Relaxed crystal structures

LuSnSbO6 (P312), relaxed in PBEsol:
{"group": "P312", "cell": {"a": 5.279, "c": 4.741}, "sites": [["Lu", "1a", 0, 0, 0], ["Sn", "1d", "1/3", "2/3", 0.5], ["Sb", "1f", "2/3", "1/3", 0.5], ["O", "6l", 0.3564, 0.0101, 0.2684]]}

RbSbTeO6 (P312), relaxed in r2SCAN:
{"group": "P312", "cell": {"a": 5.255, "c": 6.38}, "sites": [["Rb", "1a", 0, 0, 0], ["Sb", "1d", "1/3", "2/3", 0.5], ["Te", "1f", "2/3", "1/3", 0.5], ["O", "6l", 0.3887, 0.0083, 0.6728]]}
